Relaxed structures from a DFT study of interstitial P in In3AlAs4 (P-43m)

They can include metastable forms and reference structures, such as a clean host or a free molecule. Learned potentials proposed many of the starting structures, and made any amorphous part.

A periodic cell (Al6As24In18P, charge +1), relaxed in DD-RSH-CAM:
49
Lattice="-5.9727 -5.9727 5.9727 -5.9727 5.9727 5.9727 -5.9727 0 -11.9455" pbc="T T T"
As -7.222 1.274 -7.571
In -8.949 -2.95 -5.998
Al -5.884 -0.073 -5.995
In -9.024 2.003 -5.951
P -9.562 4.316 -5.331
As -7.375 -1.42 -4.56
As -10.511 -4.429 -4.51
As -4.568 1.421 -4.539
As -10.748 1.022 -4.338
In -14.778 0.189 -3.06
In -11.764 3.15 -3.146
In -5.924 -2.915 -2.976
In -11.958 -2.83 -3.021
In -2.955 0.048 -2.979
In -8.891 -0.127 -2.864
As -7.383 1.488 -1.471
As -13.271 1.644 -1.529
As -4.514 -1.355 -1.426
As -16.414 -1.109 -1.445
As -10.371 4.564 -1.439
As -7.333 -4.39 -1.327
As -10.546 -1.425 -1.336
Al -11.884 0.222 -0.101
Al -5.978 0.053 -0.021
In -8.852 3.03 0.044
In -8.982 -2.955 0.094
As -7.408 -1.352 1.415
As -13.391 -1.074 1.364
As -4.564 1.443 1.449
As -10.47 1.522 1.436
As -7.306 4.584 1.5
In -12.051 -2.923 2.834
In -5.968 -2.924 2.928
In -2.957 -0.066 2.871
In -8.946 0.056 2.978
In -14.891 0.241 3.113
In -5.87 3.023 3.087
As -10.614 -1.373 4.431
As -7.442 -4.401 4.504
As -4.521 -1.409 4.495
As -7.372 1.449 4.552
In -9.13 -2.975 5.886
Al -6.084 -0.145 5.92
In -8.957 3.011 5.926
Al -6.005 -5.765 5.951
Al -11.925 0.042 5.977
As -7.551 -1.482 7.342
As -7.342 4.579 7.268
As -10.5 1.481 7.378

A periodic cell (Al6As24In18P, net moment 1 μB), relaxed in DD-RSH-CAM:
49
Lattice="-5.9727 -5.9727 5.9727 -5.9727 5.9727 5.9727 -5.9727 0 -11.9455" pbc="T T T"
As -7.423 1.413 -7.489
In -8.935 -2.842 -6.091
Al -5.967 0.059 -6.028
In -8.975 2.936 -6.011
P -11.321 -4.099 -5.38
As -7.37 -1.345 -4.591
As -10.544 1.415 -4.567
As -4.566 1.478 -4.63
As -9.745 -3.979 -3.733
In -3.114 -0.063 -3.129
In -6.076 -2.987 -2.979
In -8.989 -0.015 -3.016
In -12.004 2.934 -3.013
In -5.969 2.966 -2.993
In -12.033 -2.816 -2.896
As -4.601 -1.442 -1.468
As -7.428 1.414 -1.467
As -13.426 1.41 -1.409
As -10.592 4.46 -1.41
As -10.544 -1.313 -1.347
In -8.947 -2.968 -0.051
Al -5.998 -0.002 -0.04
In -8.986 2.928 -0.007
Al -11.97 0.072 0.078
As -4.567 1.448 1.337
As -13.373 -1.486 1.39
As -7.416 -1.414 1.405
As -7.426 4.503 1.39
As -10.551 1.464 1.494
In -3.02 0.026 2.866
In -6.004 2.937 2.935
In -6.037 -2.999 2.985
In -8.991 -0.025 2.972
In -14.817 -0.238 3.147
As -7.535 -4.641 4.377
As -4.583 -1.356 4.447
As -10.521 -1.446 4.542
As -7.44 1.42 4.513
As -4.553 4.468 4.48
As -13.331 1.362 4.621
Al -6.122 5.82 5.789
In -8.921 -3.023 5.903
Al -6 0.014 5.939
In -9.021 2.959 5.926
Al -11.905 -0.026 6.023
As -7.454 -1.388 7.368
As -10.537 1.445 7.426
As -7.451 4.48 7.363
In -9.005 0.01 8.953

A periodic cell (Al6As24In18P, charge -1), relaxed in DD-RSH-CAM:
49
Lattice="-5.9727 -5.9727 5.9727 -5.9727 5.9727 5.9727 -5.9727 0 -11.9455" pbc="T T T"
As -7.419 1.407 -7.491
In -9.054 -2.969 -6.086
Al -5.982 0.059 -6.012
In -8.962 2.933 -6.015
P -11.346 -4.102 -5.382
As -7.432 -1.362 -4.655
As -10.542 1.429 -4.562
As -4.561 1.486 -4.639
As -9.677 -3.969 -3.667
In -3.115 -0.055 -3.127
In -6.145 -2.965 -3.002
In -8.987 -0.026 -3.024
In -12.02 2.931 -3.006
In -5.96 2.97 -2.989
In -11.974 -2.913 -2.94
As -4.62 -1.449 -1.484
As -7.428 1.416 -1.469
As -10.574 -1.299 -1.362
As -13.425 1.402 -1.399
As -10.603 4.45 -1.395
In -8.962 -2.948 -0.085
Al -5.994 0.001 -0.043
In -8.994 2.92 -0.001
Al -11.962 0.078 0.09
As -4.551 1.461 1.314
As -13.372 -1.484 1.401
As -7.418 -1.416 1.397
As -7.425 4.502 1.391
As -10.566 1.481 1.518
In -3.008 0.036 2.85
In -5.992 2.931 2.928
In -6.027 -2.971 3.011
In -8.996 -0.025 2.967
In -14.835 -0.24 3.158
As -7.521 -4.64 4.373
As -4.566 -1.317 4.446
As -7.451 1.432 4.503
As -4.544 4.459 4.47
As -10.507 -1.45 4.558
As -13.325 1.358 4.636
Al -6.079 5.841 5.8
In -8.865 -3.006 5.918
Al -6.001 0.034 5.933
In -9.033 2.963 5.925
Al -11.893 -0.02 6.034
As -7.445 4.479 7.348
As -7.413 -1.374 7.393
As -10.539 1.456 7.446
In -8.989 0.008 8.95

A periodic cell (Al6As24In18P, charge -3), relaxed in DD-RSH-CAM:
49
Lattice="-5.9727 -5.9727 5.9727 -5.9727 5.9727 5.9727 -5.9727 0 -11.9455" pbc="T T T"
In -8.884 -0.044 -8.916
As -7.312 1.605 -7.59
As -10.497 -1.436 -7.341
Al -5.822 0.255 -6.186
Al -11.941 0.032 -5.97
In -8.889 2.967 -5.954
In -8.986 -2.961 -5.729
As -10.787 -4.835 -4.864
As -7.161 -1.128 -4.837
As -13.278 -1.427 -4.516
As -10.467 1.398 -4.524
P -8.889 -3.092 -3.109
In -11.607 -2.961 -3.116
In -3.124 -0.032 -3.121
In -6.265 -2.929 -2.984
In -8.896 -0.211 -3.048
In -11.911 2.987 -2.98
In -5.981 2.983 -2.995
In -14.807 -0.033 -2.855
As -4.645 -1.447 -1.472
As -7.423 1.39 -1.458
As -10.431 4.637 -1.54
As -10.616 -1.225 -1.264
As -13.388 1.542 -1.317
In -8.816 -2.951 -0.249
In -9.006 2.977 -0.054
Al -5.955 0.031 0.001
Al -11.99 0.139 0.137
As -10.424 -4.365 1.308
As -7.372 -1.421 1.408
As -4.46 1.371 1.426
As -13.405 -1.359 1.49
As -10.572 1.557 1.545
As -7.42 4.396 1.506
In -14.924 0.267 2.928
In -5.961 -2.998 3.012
In -9.015 -0.037 2.955
In -5.961 2.83 2.989
As -7.486 -4.648 4.411
As -4.538 4.415 4.488
As -10.446 -1.532 4.598
As -7.464 1.374 4.551
As -13.114 1.168 4.793
Al -6.18 5.729 5.782
In -9.119 2.89 5.936
In -8.827 -3.048 5.999
Al -11.817 -0.209 6.189
As -7.513 4.385 7.358
As -10.46 1.32 7.544

A periodic cell (Al6As24In18P, charge -2, net moment 1 μB), relaxed in DD-RSH-CAM:
49
Lattice="-5.9727 -5.9727 5.9727 -5.9727 5.9727 5.9727 -5.9727 0 -11.9455" pbc="T T T"
In -8.89 -0.034 -8.913
As -7.302 1.581 -7.565
As -10.51 -1.425 -7.354
Al -5.811 0.264 -6.137
Al -11.95 0.028 -5.965
In -8.894 2.961 -5.97
In -8.978 -2.959 -5.813
As -10.766 -4.79 -4.828
As -7.199 -1.139 -4.812
As -13.301 -1.422 -4.52
As -10.483 1.419 -4.534
P -8.845 -3.083 -3.215
In -11.644 -2.934 -3.108
In -3.082 -0.025 -3.072
In -6.205 -2.927 -3.02
In -8.902 -0.117 -3.046
In -11.922 2.984 -2.969
In -14.849 -0.026 -2.888
As -4.635 -1.444 -1.467
As -10.455 4.628 -1.51
As -7.409 1.407 -1.445
As -10.587 -1.243 -1.298
As -13.389 1.507 -1.339
In -8.819 -2.933 -0.228
Al -5.953 0.023 0.009
In -9.004 2.976 -0.044
Al -11.984 0.117 0.115
As -10.395 -4.373 1.337
As -7.372 -1.423 1.419
As -4.466 1.377 1.43
As -13.389 -1.39 1.471
As -10.562 1.525 1.521
As -7.432 4.393 1.517
In -14.915 0.199 2.919
In -11.936 -2.992 2.982
In -5.966 -3.004 3.014
In -9.007 -0.039 2.966
In -5.959 2.837 2.996
As -7.437 -4.65 4.474
As -4.539 4.426 4.497
As -10.455 -1.522 4.598
As -7.458 1.376 4.551
As -13.146 1.211 4.744
In -9.116 2.884 5.93
Al -6.16 5.692 5.854
In -8.842 -3.046 6
Al -11.87 -0.221 6.162
As -7.534 4.368 7.386
As -10.505 1.324 7.503

A periodic cell (Al6As24In18P, charge +1), relaxed in HSE06:
49
Lattice="-5.9727 -5.9727 5.9727 -5.9727 5.9727 5.9727 -5.9727 0 -11.9455" pbc="T T T"
As -7.585 1.2 -7.014
In -8.896 -2.873 -6.134
In -9.077 3.039 -5.872
Al -5.939 -0.112 -5.799
As -10.517 -4.488 -4.824
As -13.283 4.559 -4.634
As -7.389 -1.555 -4.459
As -10.579 1.411 -4.528
As -4.554 1.465 -4.515
P -12.595 -3.568 -4.296
In -14.799 -0.103 -3.08
In -8.946 -0.004 -3.069
In -2.979 -0.018 -3.04
In -11.974 3.002 -2.994
In -6.063 3.024 -3.038
In -11.959 -3.046 -2.001
As -13.367 1.406 -1.477
As -7.42 1.418 -1.472
As -4.511 -1.418 -1.442
As -10.559 4.573 -1.447
As -10.373 -1.259 -1.217
In -8.949 3.014 -0.076
Al -5.948 0.012 -0.047
In -8.875 -2.969 0.114
Al -11.962 0.109 0.091
As -4.509 1.486 1.315
As -13.481 -1.318 1.443
As -10.473 1.506 1.44
As -7.403 4.544 1.365
As -7.302 -1.404 1.458
In -2.814 0.157 2.804
In -5.864 -3.02 2.942
In -8.918 0.021 2.937
In -5.975 2.965 2.877
In -15.044 0.125 3.007
In -11.908 2.942 3.076
As -4.41 -1.344 4.333
As -7.381 -4.533 4.423
As -10.594 -1.349 4.401
As -7.387 1.467 4.482
As -13.41 1.443 4.573
In -9.061 -2.964 5.716
Al -5.841 0.055 5.763
In -8.925 3.004 5.949
Al -11.942 0.012 5.95
As -7.341 -1.438 7.03
As -10.415 1.374 7.36
As -10.457 -1.497 10.366
Al -11.903 -0.05 11.74

A periodic cell (Al6As24In18P, charge +1), relaxed in DD-RSH-CAM:
49
Lattice="-5.9727 -5.9727 5.9727 -5.9727 5.9727 5.9727 -5.9727 0 -11.9455" pbc="T T T"
As -7.591 1.189 -7.005
In -8.899 -2.869 -6.134
In -9.079 3.04 -5.871
Al -5.936 -0.115 -5.797
As -10.526 -4.481 -4.821
As -13.274 4.563 -4.638
As -7.381 -1.559 -4.46
As -10.585 1.408 -4.529
As -4.557 1.467 -4.52
P -12.608 -3.575 -4.297
In -14.791 -0.109 -3.083
In -8.945 -0.006 -3.076
In -2.981 -0.016 -3.04
In -11.977 3.001 -2.99
In -6.066 3.024 -3.039
In -11.961 -3.053 -1.996
As -13.369 1.401 -1.47
As -7.417 1.414 -1.472
As -4.512 -1.414 -1.439
As -10.561 4.576 -1.447
As -10.376 -1.253 -1.221
In -8.948 3.015 -0.078
Al -5.948 0.012 -0.048
In -8.876 -2.964 0.111
Al -11.96 0.109 0.091
As -4.514 1.486 1.311
As -13.48 -1.313 1.44
As -10.472 1.505 1.436
As -7.402 4.547 1.365
As -7.295 -1.403 1.457
In -2.807 0.164 2.796
In -5.861 -3.024 2.944
In -8.915 0.02 2.936
In -5.978 2.963 2.88
In -15.049 0.131 3.004
In -11.905 2.936 3.082
As -4.408 -1.337 4.327
As -7.379 -4.535 4.43
As -10.599 -1.343 4.401
As -7.387 1.464 4.488
As -13.41 1.437 4.579
In -9.062 -2.958 5.716
Al -5.838 0.054 5.76
Al -11.943 0.011 5.953
In -8.926 3.005 5.952
As -7.329 -1.44 7.031
As -10.414 1.366 7.359
As -10.457 -1.494 10.365
Al -11.897 -0.048 11.738

A periodic cell (Al6As24In18P, atomic moments summing to 0.5 μB), relaxed in r2SCAN+rVV10:
49
Lattice="-5.9727 -5.9727 5.9727 -5.9727 5.9727 5.9727 -5.9727 0 -11.9455" pbc="T T T"
As -10.486 -1.414 -7.399
As -7.306 1.346 -7.378
Al -11.89 0.034 -6.002
In -8.977 -2.986 -5.934
Al -5.911 -0.04 -5.944
In -8.798 2.899 -5.885
Al -12.083 -5.773 -5.826
As -13.302 -1.37 -4.58
As -7.403 -1.423 -4.529
As -4.542 1.441 -4.511
As -10.522 1.483 -4.538
As -10.577 -4.38 -4.392
In -5.998 -2.994 -2.984
In -8.975 0.019 -2.998
In -14.799 0.119 -3.019
In -11.906 3.081 -2.983
In -11.986 -2.85 -2.851
In -3.009 0.015 -2.945
As -4.55 -1.473 -1.445
As -10.495 -1.35 -1.353
As -7.401 1.416 -1.436
As -13.303 1.532 -1.41
As -10.447 4.566 -1.423
P -16.053 -0.595 -0.635
In -8.963 -2.982 0.026
Al -5.99 -0.065 -0.046
Al -11.938 0.055 0.038
In -8.951 2.968 -0.009
As -1.469 -1.41 1.445
As -4.591 1.342 1.352
As -7.456 4.577 1.425
As -13.334 -1.395 1.485
As -7.419 -1.425 1.454
As -10.508 1.456 1.46
In -6.196 2.811 2.844
In -11.932 -2.978 3.029
In -5.993 -2.952 3.031
In -9.005 -0.031 3.01
In -3.005 0.038 2.995
In -14.94 0.065 2.976
As -3.989 3.72 3.768
As -7.476 -4.46 4.569
As -10.549 -1.419 4.602
As -13.379 1.445 4.574
As -7.477 1.391 4.589
Al -11.957 0.018 6.005
In -8.999 2.984 6.013
In -9.001 -2.94 6.052
As -10.548 1.435 7.468
